Relaxed structures from a DFT study of these cases:
- a single Ni adatom on bare TiN(111), ending in Ti
- a 2-atom Ni cluster on bare TiN(111), ending in Ti
- a 3-atom Ni cluster on bare TiN(111), ending in Ti
- a 4-atom Ni cluster on bare TiN(111), ending in Ti
- a 5-atom Ni cluster on bare TiN(111), ending in Ti
- a 6-atom Ni cluster on bare TiN(111), ending in Ti

They can include metastable forms and reference structures, such as a clean host or a free molecule. Learned potentials proposed many of the starting structures, and made any amorphous part.

A slab (N36NiO12Ti48, net moment 5.1 μB), relaxed in PBEsol with the first 48 atoms held:
97
Lattice="10.3475 0 0 -5.1737 8.9612 0 0 0 26.7" pbc="T T F"
O 1.725 0 2
O 6.898 0 2
O -0.862 1.494 2
O 4.311 1.494 2
O 1.725 2.987 2
O 6.898 2.987 2
O -0.862 4.481 2
O 4.311 4.481 2
O -3.449 5.974 2
O 1.725 5.974 2
O -0.862 7.468 2
O 4.311 7.468 2
Ti 3.449 0 2.95
Ti 8.623 0 2.95
Ti 0.862 1.494 2.95
Ti 6.036 1.494 2.95
Ti -1.725 2.987 2.95
Ti 3.449 2.987 2.95
Ti 0.862 4.481 2.95
Ti 6.036 4.481 2.95
Ti -1.725 5.974 2.95
Ti 3.449 5.974 2.95
Ti -4.312 7.468 2.95
Ti 0.862 7.468 2.95
N 0 0 4.17
N 5.174 0 4.17
N 2.587 1.494 4.17
N 7.761 1.494 4.17
N 0 2.987 4.17
N 5.174 2.987 4.17
N -2.587 4.481 4.17
N 2.587 4.481 4.17
N 0 5.974 4.17
N 5.174 5.974 4.17
N -2.587 7.468 4.17
N 2.587 7.468 4.17
Ti 1.725 0 5.389
Ti 6.898 0 5.389
Ti -0.862 1.494 5.389
Ti 4.311 1.494 5.389
Ti 1.725 2.987 5.389
Ti 6.898 2.987 5.389
Ti -0.862 4.481 5.389
Ti 4.311 4.481 5.389
Ti -3.449 5.974 5.389
Ti 1.725 5.974 5.389
Ti -0.862 7.468 5.389
Ti 4.311 7.468 5.389
N 3.452 0.004 6.612
N 0.864 1.498 6.612
N 6.037 1.49 6.612
N -1.722 2.984 6.612
N 3.45 2.989 6.611
N 0.858 4.48 6.612
N 6.038 4.476 6.607
N -1.727 5.974 6.611
N 3.444 5.974 6.607
N -4.309 7.472 6.607
N 0.858 7.468 6.612
N 3.45 8.959 6.611
Ti 0.008 0.005 7.837
Ti 5.173 0 7.844
Ti 2.59 1.5 7.841
Ti 7.764 1.487 7.841
Ti 0 2.987 7.844
Ti 5.182 2.981 7.837
Ti 2.578 4.485 7.838
Ti 7.761 4.47 7.838
Ti -0.008 5.974 7.841
Ti 5.173 5.974 7.823
Ti -2.586 7.477 7.837
Ti 2.578 7.463 7.838
N 4.309 4.476 9.043
N -3.444 5.974 9.043
N 4.309 7.472 9.043
N 1.73 0.009 9.063
N 6.9 0.001 9.066
N 4.31 1.494 9.066
N 9.483 1.493 9.066
N 1.726 2.986 9.066
N 6.904 2.978 9.064
N -0.862 4.482 9.066
N 1.713 5.974 9.064
N -0.862 7.466 9.066
Ti 0.862 1.488 10.145
Ti 6.036 1.499 10.145
Ti 8.618 2.99 10.145
Ti 0.867 4.484 10.145
Ti 0.867 7.465 10.145
Ti -1.729 8.958 10.145
Ti 3.453 2.993 10.151
Ti 6.015 4.518 10.157
Ti -1.731 5.974 10.151
Ti 3.492 5.974 10.157
Ti 6.015 7.431 10.157
Ti 3.452 8.956 10.151
Ni 5.174 5.972 11.884

A slab (N36NiO12Ti48, net moment 5.4 μB), relaxed in PBEsol with the first 48 atoms held:
97
Lattice="10.3475 0 0 -5.1737 8.9612 0 0 0 26.7" pbc="T T F"
O 1.725 0 2
O 6.898 0 2
O -0.862 1.494 2
O 4.311 1.494 2
O 1.725 2.987 2
O 6.898 2.987 2
O -0.862 4.481 2
O 4.311 4.481 2
O -3.449 5.974 2
O 1.725 5.974 2
O -0.862 7.468 2
O 4.311 7.468 2
Ti 3.449 0 2.95
Ti 8.623 0 2.95
Ti 0.862 1.494 2.95
Ti 6.036 1.494 2.95
Ti -1.725 2.987 2.95
Ti 3.449 2.987 2.95
Ti 0.862 4.481 2.95
Ti 6.036 4.481 2.95
Ti -1.725 5.974 2.95
Ti 3.449 5.974 2.95
Ti -4.312 7.468 2.95
Ti 0.862 7.468 2.95
N 0 0 4.17
N 5.174 0 4.17
N 2.587 1.494 4.17
N 7.761 1.494 4.17
N 0 2.987 4.17
N 5.174 2.987 4.17
N -2.587 4.481 4.17
N 2.587 4.481 4.17
N 0 5.974 4.17
N 5.174 5.974 4.17
N -2.587 7.468 4.17
N 2.587 7.468 4.17
Ti 1.725 0 5.389
Ti 6.898 0 5.389
Ti -0.862 1.494 5.389
Ti 4.311 1.494 5.389
Ti 1.725 2.987 5.389
Ti 6.898 2.987 5.389
Ti -0.862 4.481 5.389
Ti 4.311 4.481 5.389
Ti -3.449 5.974 5.389
Ti 1.725 5.974 5.389
Ti -0.862 7.468 5.389
Ti 4.311 7.468 5.389
N 8.624 0.002 6.613
N 0.866 1.486 6.61
N 6.037 1.496 6.613
N 3.447 2.987 6.613
N 8.622 2.986 6.609
N 0.864 4.481 6.609
N 6.028 4.481 6.61
N -1.726 5.976 6.609
N 3.447 5.975 6.613
N -4.311 7.466 6.613
N 0.867 7.475 6.61
N -1.723 8.96 6.613
Ti 5.179 0.002 7.844
Ti 2.586 1.488 7.844
Ti 7.763 1.498 7.846
Ti 0.009 2.971 7.83
Ti 5.169 2.991 7.844
Ti 2.582 4.481 7.845
Ti 7.742 4.48 7.83
Ti 0.009 5.991 7.83
Ti 5.169 5.971 7.844
Ti -2.585 7.463 7.845
Ti 2.586 7.473 7.844
Ti -5.169 8.959 7.844
N -0.862 4.481 8.984
N 1.723 0.002 9.07
N -0.857 1.488 9.065
N 4.311 1.494 9.068
N 1.727 2.979 9.064
N 6.891 2.989 9.065
N 4.314 4.481 9.07
N 1.727 5.982 9.064
N 6.891 5.972 9.064
N -0.857 7.474 9.064
N 4.311 7.468 9.068
N 1.723 8.959 9.071
Ti 8.623 0.005 10.146
Ti 6.04 1.496 10.146
Ti 3.445 2.989 10.146
Ti 3.445 5.972 10.146
Ti -4.308 7.465 10.146
Ti -1.724 8.956 10.146
Ti 0.859 1.498 10.155
Ti -1.704 3.022 10.155
Ti 0.823 4.481 10.153
Ti 6.041 4.481 10.154
Ti -1.704 5.94 10.153
Ti 0.859 7.463 10.156
Ni -0.851 4.493 11.879

A slab (N36NiO12Ti48, net moment 8.6 μB), relaxed in r2SCAN+rVV10 with the first 48 atoms held:
97
Lattice="10.3475 0 0 -5.1737 8.9612 0 0 0 26.7" pbc="T T F"
O 1.725 0 2
O 6.898 0 2
O -0.862 1.494 2
O 4.311 1.494 2
O 1.725 2.987 2
O 6.898 2.987 2
O -0.862 4.481 2
O 4.311 4.481 2
O -3.449 5.974 2
O 1.725 5.974 2
O -0.862 7.468 2
O 4.311 7.468 2
Ti 3.449 0 2.95
Ti 8.623 0 2.95
Ti 0.862 1.494 2.95
Ti 6.036 1.494 2.95
Ti -1.725 2.987 2.95
Ti 3.449 2.987 2.95
Ti 0.862 4.481 2.95
Ti 6.036 4.481 2.95
Ti -1.725 5.974 2.95
Ti 3.449 5.974 2.95
Ti -4.312 7.468 2.95
Ti 0.862 7.468 2.95
N 0 0 4.17
N 5.174 0 4.17
N 2.587 1.494 4.17
N 7.761 1.494 4.17
N 0 2.987 4.17
N 5.174 2.987 4.17
N -2.587 4.481 4.17
N 2.587 4.481 4.17
N 0 5.974 4.17
N 5.174 5.974 4.17
N -2.587 7.468 4.17
N 2.587 7.468 4.17
Ti 1.725 0 5.389
Ti 6.898 0 5.389
Ti -0.862 1.494 5.389
Ti 4.311 1.494 5.389
Ti 1.725 2.987 5.389
Ti 6.898 2.987 5.389
Ti -0.862 4.481 5.389
Ti 4.311 4.481 5.389
Ti -3.449 5.974 5.389
Ti 1.725 5.974 5.389
Ti -0.862 7.468 5.389
Ti 4.311 7.468 5.389
N 3.451 0.004 6.629
N 0.865 1.498 6.629
N 6.038 1.49 6.629
N -1.722 2.983 6.629
N 3.45 2.989 6.628
N 0.858 4.481 6.629
N 6.038 4.477 6.623
N -1.727 5.974 6.628
N 3.445 5.974 6.623
N -4.309 7.471 6.623
N 0.858 7.468 6.629
N 3.45 8.96 6.628
Ti 5.174 5.974 7.848
Ti 0.007 0.005 7.865
Ti 5.174 0 7.873
Ti 2.59 1.5 7.871
Ti 7.764 1.487 7.87
Ti 0 2.987 7.873
Ti 5.181 2.982 7.865
Ti 2.579 4.485 7.865
Ti 7.761 4.472 7.865
Ti -0.007 5.974 7.87
Ti -2.586 7.477 7.865
Ti 2.579 7.464 7.865
N 1.732 0.012 9.081
N 6.9 0.001 9.088
N 4.309 1.495 9.089
N 9.483 1.493 9.088
N 1.727 2.986 9.088
N 6.905 2.975 9.08
N -0.862 4.483 9.088
N 4.312 4.482 9.07
N -3.45 5.974 9.07
N 1.71 5.974 9.08
N -0.862 7.466 9.088
N 4.312 7.467 9.071
Ti 0.861 1.487 10.21
Ti 6.035 1.5 10.21
Ti 3.457 3 10.219
Ti 8.618 2.991 10.21
Ti 0.868 4.484 10.21
Ti 6.023 4.504 10.209
Ti -1.739 5.974 10.219
Ti 3.476 5.974 10.21
Ti 6.022 7.444 10.21
Ti 0.868 7.465 10.21
Ti 3.456 8.949 10.219
Ti -1.73 8.957 10.21
Ni 5.174 5.972 11.933

A slab (N36NiO12Ti48, net moment 7.1 μB), relaxed in RPBE with the first 48 atoms held:
97
Lattice="10.3475 0 0 -5.1737 8.9612 0 0 0 26.7" pbc="T T F"
O 1.725 0 2
O 6.898 0 2
O -0.862 1.494 2
O 4.311 1.494 2
O 1.725 2.987 2
O 6.898 2.987 2
O -0.862 4.481 2
O 4.311 4.481 2
O -3.449 5.974 2
O 1.725 5.974 2
O -0.862 7.468 2
O 4.311 7.468 2
Ti 3.449 0 2.95
Ti 8.623 0 2.95
Ti 0.862 1.494 2.95
Ti 6.036 1.494 2.95
Ti -1.725 2.987 2.95
Ti 3.449 2.987 2.95
Ti 0.862 4.481 2.95
Ti 6.036 4.481 2.95
Ti -1.725 5.974 2.95
Ti 3.449 5.974 2.95
Ti -4.312 7.468 2.95
Ti 0.862 7.468 2.95
N 0 0 4.17
N 5.174 0 4.17
N 2.587 1.494 4.17
N 7.761 1.494 4.17
N 0 2.987 4.17
N 5.174 2.987 4.17
N -2.587 4.481 4.17
N 2.587 4.481 4.17
N 0 5.974 4.17
N 5.174 5.974 4.17
N -2.587 7.468 4.17
N 2.587 7.468 4.17
Ti 1.725 0 5.389
Ti 6.898 0 5.389
Ti -0.862 1.494 5.389
Ti 4.311 1.494 5.389
Ti 1.725 2.987 5.389
Ti 6.898 2.987 5.389
Ti -0.862 4.481 5.389
Ti 4.311 4.481 5.389
Ti -3.449 5.974 5.389
Ti 1.725 5.974 5.389
Ti -0.862 7.468 5.389
Ti 4.311 7.468 5.389
N 3.451 0.003 6.661
N 0.864 1.497 6.661
N 6.037 1.491 6.661
N -1.722 2.985 6.661
N 3.45 2.989 6.661
N 0.859 4.48 6.661
N 6.037 4.478 6.656
N -1.726 5.974 6.661
N 3.446 5.974 6.657
N -4.31 7.47 6.656
N 0.859 7.468 6.661
N 3.45 8.96 6.661
Ti 0.008 0.004 7.919
Ti 5.174 0 7.925
Ti 2.59 1.499 7.922
Ti 7.764 1.488 7.922
Ti 0 2.987 7.925
Ti 5.181 2.983 7.919
Ti 2.579 4.485 7.919
Ti 7.76 4.472 7.919
Ti -0.007 5.974 7.922
Ti 5.174 5.974 7.908
Ti -2.587 7.476 7.919
Ti 2.579 7.463 7.919
N 1.731 0.011 9.163
N 6.899 0.001 9.166
N 4.31 1.494 9.166
N 9.484 1.494 9.166
N 1.726 2.986 9.167
N 6.905 2.976 9.163
N -0.862 4.482 9.166
N 4.31 4.478 9.155
N -3.446 5.974 9.154
N 1.712 5.974 9.163
N -0.862 7.466 9.166
N 4.31 7.471 9.154
Ti 0.862 1.488 10.299
Ti 6.036 1.499 10.299
Ti 3.452 2.991 10.306
Ti 8.618 2.99 10.299
Ti 0.867 4.484 10.299
Ti 6.021 4.508 10.309
Ti -1.73 5.974 10.305
Ti 3.48 5.975 10.31
Ti 6.021 7.441 10.309
Ti 0.867 7.465 10.299
Ti -1.729 8.958 10.299
Ti 3.452 8.957 10.305
Ni 5.175 5.974 12.098

A slab (N36Ni2O12Ti48), relaxed in PBEsol with the first 48 atoms held:
98
Lattice="10.3475 0 0 -5.1737 8.9612 0 0 0 26.7" pbc="T T F"
O 1.725 0 2
O 6.898 0 2
O -0.862 1.494 2
O 4.311 1.494 2
O 1.725 2.987 2
O 6.898 2.987 2
O -0.862 4.481 2
O 4.311 4.481 2
O -3.449 5.974 2
O 1.725 5.974 2
O -0.862 7.468 2
O 4.311 7.468 2
Ti 3.449 0 2.95
Ti 8.623 0 2.95
Ti 0.862 1.494 2.95
Ti 6.036 1.494 2.95
Ti -1.725 2.987 2.95
Ti 3.449 2.987 2.95
Ti 0.862 4.481 2.95
Ti 6.036 4.481 2.95
Ti -1.725 5.974 2.95
Ti 3.449 5.974 2.95
Ti -4.312 7.468 2.95
Ti 0.862 7.468 2.95
N 0 0 4.17
N 5.174 0 4.17
N 2.587 1.494 4.17
N 7.761 1.494 4.17
N 0 2.987 4.17
N 5.174 2.987 4.17
N -2.587 4.481 4.17
N 2.587 4.481 4.17
N 0 5.974 4.17
N 5.174 5.974 4.17
N -2.587 7.468 4.17
N 2.587 7.468 4.17
Ti 1.725 0 5.389
Ti 6.898 0 5.389
Ti -0.862 1.494 5.389
Ti 4.311 1.494 5.389
Ti 1.725 2.987 5.389
Ti 6.898 2.987 5.389
Ti -0.862 4.481 5.389
Ti 4.311 4.481 5.389
Ti -3.449 5.974 5.389
Ti 1.725 5.974 5.389
Ti -0.862 7.468 5.389
Ti 4.311 7.468 5.389
N 3.454 0.011 6.61
N 8.623 0 6.616
N 0.869 1.488 6.613
N 6.044 1.507 6.611
N -1.718 2.983 6.609
N 3.449 2.987 6.616
N 0.867 4.474 6.61
N 6.029 4.485 6.609
N -1.722 5.978 6.599
N 3.441 5.977 6.613
N 0.869 7.477 6.61
N 6.028 7.469 6.61
Ti 5.189 0.026 7.835
Ti 7.771 1.496 7.848
Ti 0.008 2.972 7.843
Ti 5.171 2.997 7.848
Ti 2.579 4.475 7.849
Ti 7.756 4.473 7.816
Ti 0.023 5.973 7.814
Ti 5.157 5.974 7.843
Ti -2.6 7.487 7.814
Ti 5.173 8.952 7.849
Ti 2.592 1.489 7.855
Ti 2.579 7.47 7.855
N -0.847 4.468 9.026
N 6.879 5.981 9.025
N -0.849 7.492 8.973
N 1.723 -0.001 9.076
N 6.899 0.01 9.077
N -0.857 1.491 9.079
N 4.32 1.5 9.077
N 1.723 2.991 9.079
N 6.898 2.986 9.057
N 4.306 4.485 9.079
N 1.724 5.973 9.077
N 4.316 7.469 9.08
Ti 8.625 0.007 10.145
Ti 0.866 1.496 10.144
Ti 3.454 2.992 10.145
Ti -1.725 5.974 10.082
Ti 3.45 5.978 10.144
Ti 6.041 1.503 10.158
Ti -1.742 3.041 10.179
Ti 0.848 4.492 10.164
Ti 6.091 4.493 10.179
Ti -4.293 7.461 10.165
Ti 0.81 7.468 10.173
Ti -1.699 8.917 10.172
Ni -2.446 4.738 11.876
Ni -1.02 7.218 11.873

A slab (N36Ni2O12Ti48, net moment 3.9 μB), relaxed in PBEsol with the first 48 atoms held:
98
Lattice="10.3475 0 0 -5.1737 8.9612 0 0 0 26.7" pbc="T T F"
O 1.725 0 2
O 6.898 0 2
O -0.862 1.494 2
O 4.311 1.494 2
O 1.725 2.987 2
O 6.898 2.987 2
O -0.862 4.481 2
O 4.311 4.481 2
O -3.449 5.974 2
O 1.725 5.974 2
O -0.862 7.468 2
O 4.311 7.468 2
Ti 3.449 0 2.95
Ti 8.623 0 2.95
Ti 0.862 1.494 2.95
Ti 6.036 1.494 2.95
Ti -1.725 2.987 2.95
Ti 3.449 2.987 2.95
Ti 0.862 4.481 2.95
Ti 6.036 4.481 2.95
Ti -1.725 5.974 2.95
Ti 3.449 5.974 2.95
Ti -4.312 7.468 2.95
Ti 0.862 7.468 2.95
N 0 0 4.17
N 5.174 0 4.17
N 2.587 1.494 4.17
N 7.761 1.494 4.17
N 0 2.987 4.17
N 5.174 2.987 4.17
N -2.587 4.481 4.17
N 2.587 4.481 4.17
N 0 5.974 4.17
N 5.174 5.974 4.17
N -2.587 7.468 4.17
N 2.587 7.468 4.17
Ti 1.725 0 5.389
Ti 6.898 0 5.389
Ti -0.862 1.494 5.389
Ti 4.311 1.494 5.389
Ti 1.725 2.987 5.389
Ti 6.898 2.987 5.389
Ti -0.862 4.481 5.389
Ti 4.311 4.481 5.389
Ti -3.449 5.974 5.389
Ti 1.725 5.974 5.389
Ti -0.862 7.468 5.389
Ti 4.311 7.468 5.389
N 3.453 0 6.601
N 8.614 0 6.612
N 0.859 1.493 6.607
N 6.036 1.499 6.612
N 3.453 2.996 6.609
N 8.621 2.985 6.614
N 0.866 4.475 6.613
N 6.04 4.486 6.613
N -1.72 5.965 6.609
N 3.447 5.977 6.614
N 0.862 7.463 6.612
N 6.032 7.468 6.607
Ti 5.177 0 7.831
Ti 10.328 0 7.831
Ti 2.595 1.506 7.819
Ti 7.753 1.494 7.844
Ti -0.005 2.978 7.841
Ti 5.175 3.003 7.843
Ti -2.579 4.476 7.846
Ti 2.595 4.485 7.847
Ti 0.001 5.958 7.843
Ti 5.168 5.983 7.841
Ti -2.579 7.455 7.819
Ti 2.579 7.467 7.844
N 1.717 0 9.01
N 4.323 1.508 9.044
N -0.851 7.453 9.044
N 6.897 0 9.068
N 9.474 1.493 9.068
N 1.725 2.991 9.056
N 6.896 2.99 9.073
N -0.858 4.476 9.075
N 4.316 4.485 9.075
N 1.723 5.972 9.073
N 6.899 5.971 9.056
N 4.301 7.468 9.068
Ti 3.415 0 10.133
Ti 8.628 0 10.141
Ti 6.029 1.493 10.147
Ti -1.72 2.99 10.144
Ti 3.454 5.972 10.145
Ti 0.855 7.469 10.147
Ti 0.907 1.484 10.162
Ti 3.432 2.941 10.176
Ti 0.863 4.473 10.155
Ti 6.037 4.489 10.155
Ti -1.742 6.02 10.175
Ti -4.266 7.478 10.163
Ni 2.525 1.284 11.898
Ni -2.646 7.67 11.898

A slab (N36Ni2O12Ti48, net moment 8.3 μB), relaxed in r2SCAN+rVV10 with the first 48 atoms held:
98
Lattice="10.3475 0 0 -5.1737 8.9612 0 0 0 26.7" pbc="T T F"
O 1.725 0 2
O 6.898 0 2
O -0.862 1.494 2
O 4.311 1.494 2
O 1.725 2.987 2
O 6.898 2.987 2
O -0.862 4.481 2
O 4.311 4.481 2
O -3.449 5.974 2
O 1.725 5.974 2
O -0.862 7.468 2
O 4.311 7.468 2
Ti 3.449 0 2.95
Ti 8.623 0 2.95
Ti 0.862 1.494 2.95
Ti 6.036 1.494 2.95
Ti -1.725 2.987 2.95
Ti 3.449 2.987 2.95
Ti 0.862 4.481 2.95
Ti 6.036 4.481 2.95
Ti -1.725 5.974 2.95
Ti 3.449 5.974 2.95
Ti -4.312 7.468 2.95
Ti 0.862 7.468 2.95
N 0 0 4.17
N 5.174 0 4.17
N 2.587 1.494 4.17
N 7.761 1.494 4.17
N 0 2.987 4.17
N 5.174 2.987 4.17
N -2.587 4.481 4.17
N 2.587 4.481 4.17
N 0 5.974 4.17
N 5.174 5.974 4.17
N -2.587 7.468 4.17
N 2.587 7.468 4.17
Ti 1.725 0 5.389
Ti 6.898 0 5.389
Ti -0.862 1.494 5.389
Ti 4.311 1.494 5.389
Ti 1.725 2.987 5.389
Ti 6.898 2.987 5.389
Ti -0.862 4.481 5.389
Ti 4.311 4.481 5.389
Ti -3.449 5.974 5.389
Ti 1.725 5.974 5.389
Ti -0.862 7.468 5.389
Ti 4.311 7.468 5.389
N 3.454 0 6.617
N 8.613 0 6.628
N 0.859 1.493 6.622
N 6.035 1.497 6.627
N 3.454 2.996 6.625
N 8.622 2.984 6.63
N 0.865 4.475 6.628
N 6.039 4.487 6.628
N -1.72 5.966 6.625
N 3.448 5.977 6.63
N 0.861 7.464 6.627
N 6.033 7.469 6.622
Ti 2.593 1.503 7.841
Ti -2.581 7.459 7.841
Ti 5.177 0 7.858
Ti 10.331 0 7.854
Ti 7.752 1.494 7.873
Ti -0.002 2.981 7.868
Ti 5.176 3.002 7.869
Ti -2.581 4.477 7.872
Ti 2.593 4.485 7.872
Ti 0.003 5.959 7.869
Ti 5.171 5.981 7.868
Ti 2.578 7.468 7.873
N 1.723 0 9.047
N 6.9 0 9.092
N 4.318 1.51 9.064
N 9.473 1.494 9.081
N 1.727 2.984 9.078
N 6.896 2.988 9.096
N -0.856 4.477 9.092
N 4.318 4.485 9.092
N -3.446 5.977 9.078
N 1.722 5.974 9.096
N -0.856 7.451 9.064
N 4.299 7.468 9.081
Ti 3.432 0 10.196
Ti 8.64 0 10.208
Ti 0.896 1.484 10.215
Ti 6.02 1.489 10.213
Ti -1.717 2.993 10.21
Ti 3.434 2.952 10.225
Ti 0.866 4.468 10.22
Ti 6.04 4.494 10.221
Ti -1.74 6.01 10.224
Ti 3.457 5.969 10.21
Ti -4.278 7.478 10.215
Ti 0.846 7.473 10.213
Ni 2.518 1.285 11.946
Ni -2.655 7.671 11.946

A slab (N36Ni2O12Ti48, net moment 5.8 μB), relaxed in RPBE with the first 48 atoms held:
98
Lattice="10.3475 0 0 -5.1737 8.9612 0 0 0 26.7" pbc="T T F"
O 1.725 0 2
O 6.898 0 2
O -0.862 1.494 2
O 4.311 1.494 2
O 1.725 2.987 2
O 6.898 2.987 2
O -0.862 4.481 2
O 4.311 4.481 2
O -3.449 5.974 2
O 1.725 5.974 2
O -0.862 7.468 2
O 4.311 7.468 2
Ti 3.449 0 2.95
Ti 8.623 0 2.95
Ti 0.862 1.494 2.95
Ti 6.036 1.494 2.95
Ti -1.725 2.987 2.95
Ti 3.449 2.987 2.95
Ti 0.862 4.481 2.95
Ti 6.036 4.481 2.95
Ti -1.725 5.974 2.95
Ti 3.449 5.974 2.95
Ti -4.312 7.468 2.95
Ti 0.862 7.468 2.95
N 0 0 4.17
N 5.174 0 4.17
N 2.587 1.494 4.17
N 7.761 1.494 4.17
N 0 2.987 4.17
N 5.174 2.987 4.17
N -2.587 4.481 4.17
N 2.587 4.481 4.17
N 0 5.974 4.17
N 5.174 5.974 4.17
N -2.587 7.468 4.17
N 2.587 7.468 4.17
Ti 1.725 0 5.389
Ti 6.898 0 5.389
Ti -0.862 1.494 5.389
Ti 4.311 1.494 5.389
Ti 1.725 2.987 5.389
Ti 6.898 2.987 5.389
Ti -0.862 4.481 5.389
Ti 4.311 4.481 5.389
Ti -3.449 5.974 5.389
Ti 1.725 5.974 5.389
Ti -0.862 7.468 5.389
Ti 4.311 7.468 5.389
N 3.452 0 6.652
N 8.615 0 6.661
N 0.86 1.493 6.656
N 6.035 1.497 6.66
N 3.452 2.994 6.658
N 8.621 2.985 6.662
N 0.865 4.476 6.662
N 6.039 4.485 6.662
N -1.721 5.968 6.658
N 3.448 5.976 6.662
N 0.861 7.464 6.66
N 6.034 7.469 6.656
Ti 5.173 0 7.912
Ti 10.331 0 7.91
Ti 2.595 1.502 7.904
Ti 7.754 1.493 7.925
Ti -0.003 2.981 7.921
Ti 5.175 3 7.922
Ti -2.581 4.476 7.924
Ti 2.593 4.485 7.924
Ti 0.001 5.962 7.922
Ti 5.17 5.981 7.92
Ti -2.579 7.459 7.904
Ti 2.58 7.468 7.925
N 1.72 0 9.128
N 6.898 0 9.168
N 4.321 1.507 9.152
N 9.473 1.494 9.163
N 1.725 2.989 9.16
N 6.897 2.988 9.171
N -0.856 4.475 9.171
N 4.318 4.486 9.171
N -3.449 5.972 9.16
N 1.723 5.974 9.171
N -0.853 7.455 9.152
N 4.3 7.468 9.163
Ti 3.424 0 10.3
Ti 8.631 0 10.298
Ti 0.893 1.487 10.314
Ti 6.03 1.491 10.3
Ti -1.719 2.99 10.297
Ti 3.437 2.956 10.321
Ti 0.864 4.474 10.31
Ti 6.038 4.487 10.31
Ti -1.736 6.005 10.321
Ti 3.455 5.972 10.297
Ti -4.28 7.474 10.314
Ti 0.856 7.47 10.3
Ni 2.53 1.335 12.114
Ni -2.644 7.625 12.114

A slab (N36Ni3O12Ti48, net moment 3.6 μB), relaxed in PBEsol with the first 48 atoms held:
99
Lattice="10.3475 0 0 -5.1737 8.9612 0 0 0 26.7" pbc="T T F"
O 1.725 0 2
O 6.898 0 2
O -0.862 1.494 2
O 4.311 1.494 2
O 1.725 2.987 2
O 6.898 2.987 2
O -0.862 4.481 2
O 4.311 4.481 2
O -3.449 5.974 2
O 1.725 5.974 2
O -0.862 7.468 2
O 4.311 7.468 2
Ti 3.449 0 2.95
Ti 8.623 0 2.95
Ti 0.862 1.494 2.95
Ti 6.036 1.494 2.95
Ti -1.725 2.987 2.95
Ti 3.449 2.987 2.95
Ti 0.862 4.481 2.95
Ti 6.036 4.481 2.95
Ti -1.725 5.974 2.95
Ti 3.449 5.974 2.95
Ti -4.312 7.468 2.95
Ti 0.862 7.468 2.95
N 0 0 4.17
N 5.174 0 4.17
N 2.587 1.494 4.17
N 7.761 1.494 4.17
N 0 2.987 4.17
N 5.174 2.987 4.17
N -2.587 4.481 4.17
N 2.587 4.481 4.17
N 0 5.974 4.17
N 5.174 5.974 4.17
N -2.587 7.468 4.17
N 2.587 7.468 4.17
Ti 1.725 0 5.389
Ti 6.898 0 5.389
Ti -0.862 1.494 5.389
Ti 4.311 1.494 5.389
Ti 1.725 2.987 5.389
Ti 6.898 2.987 5.389
Ti -0.862 4.481 5.389
Ti 4.311 4.481 5.389
Ti -3.449 5.974 5.389
Ti 1.725 5.974 5.389
Ti -0.862 7.468 5.389
Ti 4.311 7.468 5.389
N 3.448 0.003 6.603
N 8.617 0.004 6.614
N 0.862 1.487 6.614
N 6.042 1.505 6.611
N -1.718 2.99 6.614
N 3.456 2.985 6.614
N 0.869 4.47 6.611
N 6.035 4.487 6.614
N -1.726 5.972 6.602
N 3.443 5.97 6.615
N 0.865 7.468 6.603
N 6.023 7.468 6.611
Ti 5.184 0.019 7.817
Ti 2.589 1.49 7.839
Ti 7.766 1.51 7.846
Ti 0.011 2.975 7.846
Ti 5.185 3 7.846
Ti -2.585 4.485 7.839
Ti 2.591 4.464 7.846
Ti 0.01 5.955 7.816
Ti 5.158 5.978 7.846
Ti -2.608 7.467 7.817
Ti 2.582 7.468 7.839
Ti 5.157 8.957 7.846
N 1.708 -0.001 9.049
N 6.906 0.015 9.049
N 4.32 1.507 9.049
N -0.854 4.467 9.049
N 1.732 5.96 9.049
N 6.882 5.975 9.049
N -0.862 7.468 8.991
N -0.862 1.494 9.081
N 1.729 2.978 9.079
N 6.903 2.995 9.079
N 4.311 4.481 9.081
N 4.302 7.468 9.079
Ti 0.871 1.483 10.152
Ti 6.014 1.455 10.17
Ti -1.721 3 10.152
Ti 3.453 2.974 10.152
Ti 0.839 4.519 10.169
Ti 6.046 4.491 10.152
Ti -1.704 6.011 10.161
Ti 3.436 5.977 10.152
Ti -4.267 7.467 10.17
Ti 0.819 7.468 10.161
Ti -1.703 8.924 10.161
Ti 3.436 8.958 10.152
Ni -0.141 6.212 11.93
Ni -2.306 7.463 11.931
Ni -0.144 8.709 11.933
